Relaxed surfaces of NiMoO4 (P2/c)

Miller indices refer to the conventional cell with roughly a = 4.6 Å, b = 5.6 Å, c = 4.8 Å, beta = 90.3°. A slab's termination, or an adsorbate's site, needn't be the most stable one. Unless it was free, the lattice is the bulk crystal's, which may come from another functional.

A (010) slab (8 Mo, 8 Ni and 32 O atoms), relaxed in r2SCAN+rVV10:
48
Lattice="4.8464 0 0 -0.1527 9.1003 0 0 0 24.517" pbc="T T F"
O 2.733 1.12 7.288
O 4.46 3.43 7.288
O 2.657 5.67 7.288
O 4.383 7.98 7.288
Ni 1.173 2.275 7.687
Ni 1.097 6.825 7.688
Mo 3.635 0 8.323
Mo 3.558 4.55 8.323
O 0.285 1.042 8.838
O 2.062 3.508 8.838
O 0.209 5.591 8.838
O 1.985 8.059 8.838
O 2.724 1.01 10.039
O 4.469 3.54 10.039
O 2.648 5.56 10.039
O 4.393 8.09 10.039
Mo 1.212 0 10.504
Mo 1.135 4.55 10.504
Ni 3.597 2.275 11.351
Ni 3.52 6.825 11.35
O 0.425 1.182 11.593
O 1.922 3.368 11.593
O 0.348 5.732 11.593
O 1.846 7.918 11.593
O 2.848 1.182 12.924
O 4.345 3.368 12.924
O 2.772 5.732 12.924
O 4.269 7.918 12.924
Ni 1.173 2.275 13.166
Ni 1.097 6.825 13.167
Mo 3.635 0 14.013
Mo 3.558 4.55 14.013
O 0.301 1.01 14.478
O 2.046 3.54 14.478
O 0.224 5.56 14.478
O 1.97 8.09 14.478
O 2.708 1.042 15.679
O 4.485 3.508 15.679
O 2.632 5.591 15.679
O 4.408 8.059 15.679
Mo 1.212 0 16.194
Mo 1.135 4.55 16.194
Ni 3.597 2.275 16.83
Ni 3.52 6.825 16.829
O 0.31 1.12 17.229
O 2.037 3.43 17.229
O 0.234 5.67 17.229
O 1.96 7.98 17.229

A (010) slab with CO added as an adsorbate (1 C, 16 Mo, 16 Ni and 65 O atoms), relaxed in r2SCAN+rVV10 with the first 48 atoms held:
98
Lattice="-9.6928 0 0 -4.6937 -9.1003 0 0 0 24.517" pbc="T T F"
O -11.653 -7.98 6.038
O -6.807 -7.98 6.038
O -9.926 -5.671 6.038
O -5.08 -5.671 6.038
O -6.883 -3.43 6.038
O -2.037 -3.43 6.038
O -10.003 -1.12 6.038
O -5.157 -1.12 6.038
Ni -8.367 -6.825 6.437
Ni -3.52 -6.825 6.437
Ni -8.443 -2.275 6.438
Ni -3.597 -2.275 6.438
Mo -10.828 -4.55 7.073
Mo -5.982 -4.55 7.073
Mo -6.058 0 7.073
Mo -1.212 0 7.073
O -9.255 -8.059 7.588
O -4.409 -8.059 7.588
O -12.325 -5.592 7.588
O -7.478 -5.592 7.588
O -9.331 -3.509 7.588
O -4.485 -3.509 7.588
O -7.555 -1.041 7.588
O -2.709 -1.041 7.588
O -11.662 -8.09 8.789
O -6.816 -8.09 8.789
O -9.917 -5.56 8.789
O -5.071 -5.56 8.789
O -6.892 -3.54 8.789
O -2.046 -3.54 8.789
O -9.994 -1.01 8.789
O -5.147 -1.01 8.789
Mo -8.405 -4.55 9.254
Mo -3.558 -4.55 9.254
Mo -8.481 0 9.254
Mo -3.635 0 9.254
Ni -10.79 -6.825 10.101
Ni -5.943 -6.825 10.101
Ni -6.02 -2.275 10.1
Ni -1.173 -2.275 10.1
O -9.115 -7.918 10.343
O -4.269 -7.918 10.343
O -12.464 -5.732 10.343
O -7.618 -5.732 10.343
O -9.192 -3.368 10.343
O -4.345 -3.368 10.343
O -7.694 -1.182 10.343
O -2.848 -1.182 10.343
O -11.531 -7.92 11.677
O -6.688 -7.911 11.69
O -10.045 -5.73 11.663
O -5.196 -5.736 11.677
O -6.768 -3.372 11.676
O -1.93 -3.362 11.672
O -10.119 -1.172 11.67
O -5.263 -1.182 11.67
Ni -13.212 -6.832 11.914
Ni -8.366 -6.823 11.913
Ni -8.442 -2.275 11.908
Ni -3.597 -2.272 11.926
Mo -5.89 -9.094 12.773
Mo -10.84 -4.557 12.753
Mo -5.995 -4.563 12.767
Mo -6.043 0 12.766
O -9.224 -8.082 13.228
O -4.375 -8.094 13.233
O -12.354 -5.563 13.219
O -7.51 -5.557 13.226
O -9.329 -3.532 13.212
O -4.48 -3.547 13.235
O -7.554 -1.025 13.214
O -2.713 -0.991 13.243
O -11.664 -8.073 14.425
O -9.939 -5.576 14.407
O -5.069 -5.602 14.437
O -6.916 -3.518 14.442
O -2.086 -3.505 14.421
O -9.974 -1.052 14.417
O -5.115 -1.03 14.423
O -6.805 -8.024 14.486
Mo -8.312 -9.069 14.947
Mo -3.569 -4.558 14.936
Mo -8.449 -4.515 14.931
Mo -8.453 -0.038 14.934
Ni -10.793 -6.822 15.569
Ni -5.994 -2.279 15.562
Ni -1.207 -2.259 15.569
Ni -5.932 -6.787 15.714
O -4.332 -8.052 15.997
O -9.241 -7.971 15.981
O -12.356 -5.683 15.971
O -7.633 -5.664 15.98
O -9.354 -3.404 15.971
O -4.463 -3.446 15.991
O -7.551 -1.157 15.968
O -2.749 -1.112 15.988
C -5.37 -6 17.406
O -5.106 -5.618 18.431

A (010) slab with CO added as an adsorbate (1 C, 16 Mo, 16 Ni and 65 O atoms, net moment 1.3 μB), relaxed in r2SCAN+rVV10 with the first 48 atoms held:
98
Lattice="-9.6928 0 0 -4.6937 -9.1003 0 0 0 24.517" pbc="T T F"
O -11.653 -7.98 6.038
O -6.807 -7.98 6.038
O -9.926 -5.671 6.038
O -5.08 -5.671 6.038
O -6.883 -3.43 6.038
O -2.037 -3.43 6.038
O -10.003 -1.12 6.038
O -5.157 -1.12 6.038
Ni -8.367 -6.825 6.437
Ni -3.52 -6.825 6.437
Ni -8.443 -2.275 6.438
Ni -3.597 -2.275 6.438
Mo -10.828 -4.55 7.073
Mo -5.982 -4.55 7.073
Mo -6.058 0 7.073
Mo -1.212 0 7.073
O -9.255 -8.059 7.588
O -4.409 -8.059 7.588
O -12.325 -5.592 7.588
O -7.478 -5.592 7.588
O -9.331 -3.509 7.588
O -4.485 -3.509 7.588
O -7.555 -1.041 7.588
O -2.709 -1.041 7.588
O -11.662 -8.09 8.789
O -6.816 -8.09 8.789
O -9.917 -5.56 8.789
O -5.071 -5.56 8.789
O -6.892 -3.54 8.789
O -2.046 -3.54 8.789
O -9.994 -1.01 8.789
O -5.147 -1.01 8.789
Mo -8.405 -4.55 9.254
Mo -3.558 -4.55 9.254
Mo -8.481 0 9.254
Mo -3.635 0 9.254
Ni -10.79 -6.825 10.101
Ni -5.943 -6.825 10.101
Ni -6.02 -2.275 10.1
Ni -1.173 -2.275 10.1
O -9.115 -7.918 10.343
O -4.269 -7.918 10.343
O -12.464 -5.732 10.343
O -7.618 -5.732 10.343
O -9.192 -3.368 10.343
O -4.345 -3.368 10.343
O -7.694 -1.182 10.343
O -2.848 -1.182 10.343
O -10.058 -5.726 11.63
O -5.208 -5.727 11.636
O -11.521 -7.935 11.681
O -6.686 -7.909 11.734
O -6.771 -3.325 11.71
O -1.936 -3.318 11.715
O -5.22 -1.152 11.696
O -10.094 -1.124 11.766
Ni -3.539 -6.857 11.886
Ni -8.389 -6.847 11.875
Ni -8.45 -2.249 11.9
Ni -3.578 -2.243 11.915
Mo -10.926 -4.636 12.726
Mo -6.08 -4.636 12.737
Mo -10.702 -9.077 12.792
Mo -5.855 -9.021 12.854
O -7.597 -5.548 13.122
O -12.436 -5.566 13.162
O -9.371 -3.463 13.225
O -4.49 -3.519 13.235
O -9.242 -7.963 13.336
O -4.365 -8.021 13.328
O -7.526 -1.015 13.259
O -2.66 -1.04 13.287
O -11.485 -8.091 14.446
O -5.285 -5.538 14.375
O -10.174 -5.373 14.368
O -5.031 -1.132 14.403
O -6.963 -3.513 14.487
O -6.793 -8.144 14.575
O -2.161 -3.528 14.561
O -9.889 -0.946 14.62
Mo -3.749 -4.369 14.799
Mo -8.587 -4.286 14.841
Mo -8.259 -0.112 14.93
Ni -9.873 -7.074 15.054
Mo -3.491 -0.283 15.054
Ni -6.423 -6.549 15.571
Ni -10.81 -2.295 15.639
Ni -6.005 -2.277 15.633
O -8.178 -5.842 15.708
O -3.166 -5.887 15.985
O -4.535 -3.423 16.028
O -7.434 -1.206 16.046
O -9.305 -3.335 16.118
O -9.06 -8.356 16.192
O -2.656 -1.343 16.16
O -13.338 -8.001 16.45
C -3.994 -6.761 16.476
O -5.107 -6.44 16.969

A (010) slab (16 Mo, 16 Ni and 64 O atoms), relaxed in HSE06+D4 with the first 48 atoms held:
96
Lattice="-9.6928 0 0 -4.6937 -9.1003 0 0 0 24.517" pbc="T T F"
O -11.653 -7.98 6.038
O -6.807 -7.98 6.038
O -9.926 -5.671 6.038
O -5.08 -5.671 6.038
O -6.883 -3.43 6.038
O -2.037 -3.43 6.038
O -10.003 -1.12 6.038
O -5.157 -1.12 6.038
Ni -8.367 -6.825 6.437
Ni -3.52 -6.825 6.437
Ni -8.443 -2.275 6.438
Ni -3.597 -2.275 6.438
Mo -10.828 -4.55 7.073
Mo -5.982 -4.55 7.073
Mo -6.058 0 7.073
Mo -1.212 0 7.073
O -9.255 -8.059 7.588
O -4.409 -8.059 7.588
O -12.325 -5.592 7.588
O -7.478 -5.592 7.588
O -9.331 -3.509 7.588
O -4.485 -3.509 7.588
O -7.555 -1.041 7.588
O -2.709 -1.041 7.588
O -11.662 -8.09 8.789
O -6.816 -8.09 8.789
O -9.917 -5.56 8.789
O -5.071 -5.56 8.789
O -6.892 -3.54 8.789
O -2.046 -3.54 8.789
O -9.994 -1.01 8.789
O -5.147 -1.01 8.789
Mo -8.405 -4.55 9.254
Mo -3.558 -4.55 9.254
Mo -8.481 0 9.254
Mo -3.635 0 9.254
Ni -10.79 -6.825 10.101
Ni -5.943 -6.825 10.101
Ni -6.02 -2.275 10.1
Ni -1.173 -2.275 10.1
O -9.115 -7.918 10.343
O -4.269 -7.918 10.343
O -12.464 -5.732 10.343
O -7.618 -5.732 10.343
O -9.192 -3.368 10.343
O -4.345 -3.368 10.343
O -7.694 -1.182 10.343
O -2.848 -1.182 10.343
O -11.526 -7.937 11.719
O -6.679 -7.937 11.719
O -10.054 -5.713 11.719
O -5.208 -5.713 11.719
O -6.755 -3.387 11.719
O -1.909 -3.387 11.719
O -10.131 -1.163 11.719
O -5.284 -1.163 11.719
Ni -8.367 -6.825 11.963
Ni -3.52 -6.825 11.963
Ni -8.443 -2.275 11.963
Ni -3.597 -2.275 11.963
Mo -10.828 -4.55 12.798
Mo -5.982 -4.55 12.798
Mo -6.058 0 12.798
Mo -1.212 0 12.798
O -9.258 -8.101 13.268
O -4.411 -8.101 13.268
O -12.322 -5.549 13.268
O -7.475 -5.549 13.268
O -9.334 -3.551 13.268
O -4.488 -3.551 13.268
O -7.552 -0.999 13.268
O -2.705 -0.999 13.268
O -11.692 -8.071 14.459
O -6.846 -8.071 14.459
O -9.887 -5.579 14.459
O -5.041 -5.579 14.459
O -6.922 -3.521 14.459
O -2.076 -3.521 14.459
O -9.964 -1.029 14.459
O -5.118 -1.029 14.459
Mo -8.405 -4.55 14.974
Mo -3.558 -4.55 14.974
Mo -8.481 0 14.974
Mo -3.635 0 14.974
Ni -10.79 -6.825 15.586
Ni -5.943 -6.825 15.586
Ni -6.02 -2.275 15.586
Ni -1.173 -2.275 15.586
O -9.206 -7.999 16.01
O -4.36 -7.999 16.01
O -12.373 -5.651 16.01
O -7.527 -5.651 16.01
O -9.282 -3.449 16.01
O -4.436 -3.449 16.01
O -7.604 -1.101 16.01
O -2.757 -1.101 16.01

A (010) slab with CO added as an adsorbate (1 C, 16 Mo, 16 Ni and 65 O atoms), relaxed in HSE06+D4 with the first 48 atoms held:
98
Lattice="-9.6928 0 0 -4.6937 -9.1003 0 0 0 24.517" pbc="T T F"
O -11.653 -7.98 6.038
O -6.807 -7.98 6.038
O -9.926 -5.671 6.038
O -5.08 -5.671 6.038
O -6.883 -3.43 6.038
O -2.037 -3.43 6.038
O -10.003 -1.12 6.038
O -5.157 -1.12 6.038
Ni -8.367 -6.825 6.437
Ni -3.52 -6.825 6.437
Ni -8.443 -2.275 6.438
Ni -3.597 -2.275 6.438
Mo -10.828 -4.55 7.073
Mo -5.982 -4.55 7.073
Mo -6.058 0 7.073
Mo -1.212 0 7.073
O -9.255 -8.059 7.588
O -4.409 -8.059 7.588
O -12.325 -5.592 7.588
O -7.478 -5.592 7.588
O -9.331 -3.509 7.588
O -4.485 -3.509 7.588
O -7.555 -1.041 7.588
O -2.709 -1.041 7.588
O -11.662 -8.09 8.789
O -6.816 -8.09 8.789
O -9.917 -5.56 8.789
O -5.071 -5.56 8.789
O -6.892 -3.54 8.789
O -2.046 -3.54 8.789
O -9.994 -1.01 8.789
O -5.147 -1.01 8.789
Mo -8.405 -4.55 9.254
Mo -3.558 -4.55 9.254
Mo -8.481 0 9.254
Mo -3.635 0 9.254
Ni -10.79 -6.825 10.101
Ni -5.943 -6.825 10.101
Ni -6.02 -2.275 10.1
Ni -1.173 -2.275 10.1
O -9.115 -7.918 10.343
O -4.269 -7.918 10.343
O -12.464 -5.732 10.343
O -7.618 -5.732 10.343
O -9.192 -3.368 10.343
O -4.345 -3.368 10.343
O -7.694 -1.182 10.343
O -2.848 -1.182 10.343
O -11.52 -7.94 11.719
O -6.676 -7.931 11.728
O -10.057 -5.709 11.706
O -5.209 -5.715 11.719
O -6.755 -3.392 11.72
O -1.918 -3.382 11.715
O -10.131 -1.153 11.713
O -5.274 -1.162 11.714
Ni -13.212 -6.831 11.959
Ni -8.367 -6.824 11.958
Ni -8.442 -2.275 11.954
Ni -3.597 -2.273 11.97
Mo -5.893 -9.093 12.8
Mo -10.839 -4.555 12.785
Mo -5.993 -4.563 12.798
Mo -6.046 -0.001 12.795
O -9.247 -8.093 13.263
O -4.397 -8.105 13.269
O -12.332 -5.551 13.255
O -7.49 -5.545 13.263
O -4.497 -3.556 13.27
O -9.347 -3.544 13.251
O -7.536 -1.011 13.254
O -2.696 -0.982 13.275
O -9.922 -5.563 14.438
O -2.1 -3.518 14.448
O -9.961 -1.037 14.446
O -11.682 -8.083 14.453
O -6.827 -8.04 14.495
O -5.056 -5.587 14.463
O -6.932 -3.527 14.467
O -5.102 -1.017 14.452
Mo -8.314 -9.072 14.972
Mo -3.573 -4.556 14.959
Mo -8.443 -4.519 14.96
Mo -8.461 -0.03 14.963
Ni -10.795 -6.821 15.572
Ni -6.001 -2.275 15.566
Ni -1.203 -2.262 15.573
Ni -5.94 -6.797 15.709
O -4.322 -8.058 16.023
O -9.214 -7.986 16.007
O -12.383 -5.662 15.996
O -7.632 -5.643 16.008
O -4.444 -3.466 16.019
O -9.326 -3.425 16
O -7.58 -1.133 15.996
O -2.766 -1.089 16.014
C -5.327 -5.983 17.509
O -5.043 -5.629 18.529
